Relaxed structures: LaClAt2

Biaxial strain was applied to LaClAt2 in the (0001) plane. Positive strain is tensile. Indices refer to the conventional cell of the ordered crystal (R3m). The atoms and the rest of the lattice relaxed, so that the only stress is the imposed one.

LaClAt2 (R3m), +1% biaxial strain in the (0001) plane, relaxed in HSE06+D3 (VASP):
{"group": "R3m", "cell": {"a": 4.913, "c": 23.097}, "sites": [["At", "3a", 0, 0, 0.2402], ["At", "3a", 0, 0, 0.4268], ["Cl", "3a", 0, 0, 0.6667], ["La", "3a", 0, 0, 0.0002]]}

LaClAt2 (R3m), +1% biaxial strain in the (0001) plane, relaxed in rev-vdW-DF2 (VASP):
{"group": "R3m", "cell": {"a": 4.913, "c": 22.621}, "sites": [["At", "3a", 0, 0, 0.2377], ["At", "3a", 0, 0, 0.4294], ["Cl", "3a", 0, 0, 0.6666], ["La", "3a", 0, 0, 0.0002]]}

LaClAt2 (R3m), +1% biaxial strain in the (0001) plane, relaxed in r2SCAN+D3(BJ) (VASP):
{"group": "R3m", "cell": {"a": 4.919, "c": 22.925}, "sites": [["At", "3a", 0, 0, 0.5714], ["At", "3a", 0, 0, 0.7615], ["Cl", "3a", 0, 0, 0.3331], ["La", "3a", 0, 0, 0.0001]]}

LaClAt2 (R3m), +2% biaxial strain in the (0001) plane, relaxed in HSE06+D3 (VASP):
{"group": "R3m", "cell": {"a": 4.961, "c": 22.989}, "sites": [["At", "3a", 0, 0, 0.5736], ["At", "3a", 0, 0, 0.7593], ["Cl", "3a", 0, 0, 0.3333], ["La", "3a", 0, 0, 0.9998]]}

LaClAt2 (R3m), +2% biaxial strain in the (0001) plane, relaxed in rev-vdW-DF2 (VASP):
{"group": "R3m", "cell": {"a": 4.961, "c": 22.413}, "sites": [["At", "3a", 0, 0, 0.5708], ["At", "3a", 0, 0, 0.7621], ["Cl", "3a", 0, 0, 0.3334], ["La", "3a", 0, 0, 0.9998]]}

LaClAt2 (R3m), +2% biaxial strain in the (0001) plane, relaxed in r2SCAN+D3(BJ) (VASP):
{"group": "R3m", "cell": {"a": 4.968, "c": 22.703}, "sites": [["At", "3a", 0, 0, 0.5716], ["At", "3a", 0, 0, 0.7614], ["Cl", "3a", 0, 0, 0.3334], ["La", "3a", 0, 0, 0.9998]]}

LaClAt2 (R3m), +3% biaxial strain in the (0001) plane, relaxed in HSE06+D3 (VASP):
{"group": "R3m", "cell": {"a": 5.01, "c": 22.767}, "sites": [["At", "3a", 0, 0, 0.5738], ["At", "3a", 0, 0, 0.7592], ["Cl", "3a", 0, 0, 0.3333], ["La", "3a", 0, 0, 0.9998]]}

LaClAt2 (R3m), +3% biaxial strain in the (0001) plane, relaxed in rev-vdW-DF2 (VASP):
{"group": "R3m", "cell": {"a": 5.01, "c": 22.18}, "sites": [["At", "3a", 0, 0, 0.2379], ["At", "3a", 0, 0, 0.4291], ["Cl", "3a", 0, 0, 0.6666], ["La", "3a", 0, 0, 0.0003]]}

LaClAt2 (R3m), +3% biaxial strain in the (0001) plane, relaxed in r2SCAN+D3(BJ) (VASP):
{"group": "R3m", "cell": {"a": 5.017, "c": 22.484}, "sites": [["At", "3a", 0, 0, 0.5717], ["At", "3a", 0, 0, 0.7612], ["Cl", "3a", 0, 0, 0.3334], ["La", "3a", 0, 0, 0.9998]]}

LaClAt2 (R3m), +3% biaxial strain in the (0001) plane, other dimensions held, relaxed in HSE06+D3 (VASP):
{"group": "R3m", "cell": {"a": 5.01, "c": 23.379}, "sites": [["At", "3a", 0, 0, 0.5758], ["At", "3a", 0, 0, 0.7573], ["Cl", "3a", 0, 0, 0.3332], ["La", "3a", 0, 0, 0.9998]]}

LaClAt2 (R3m), +3% biaxial strain in the (0001) plane, other dimensions held, relaxed in rev-vdW-DF2 (VASP):
{"group": "R3m", "cell": {"a": 5.01, "c": 22.852}, "sites": [["At", "3a", 0, 0, 0.24], ["At", "3a", 0, 0, 0.427], ["Cl", "3a", 0, 0, 0.6667], ["La", "3a", 0, 0, 0.0002]]}

LaClAt2 (R3m), +3% biaxial strain in the (0001) plane, other dimensions held, relaxed in r2SCAN+D3(BJ) (VASP):
{"group": "R3m", "cell": {"a": 5.017, "c": 23.101}, "sites": [["At", "3a", 0, 0, 0.5736], ["At", "3a", 0, 0, 0.7594], ["Cl", "3a", 0, 0, 0.3333], ["La", "3a", 0, 0, 0.9998]]}
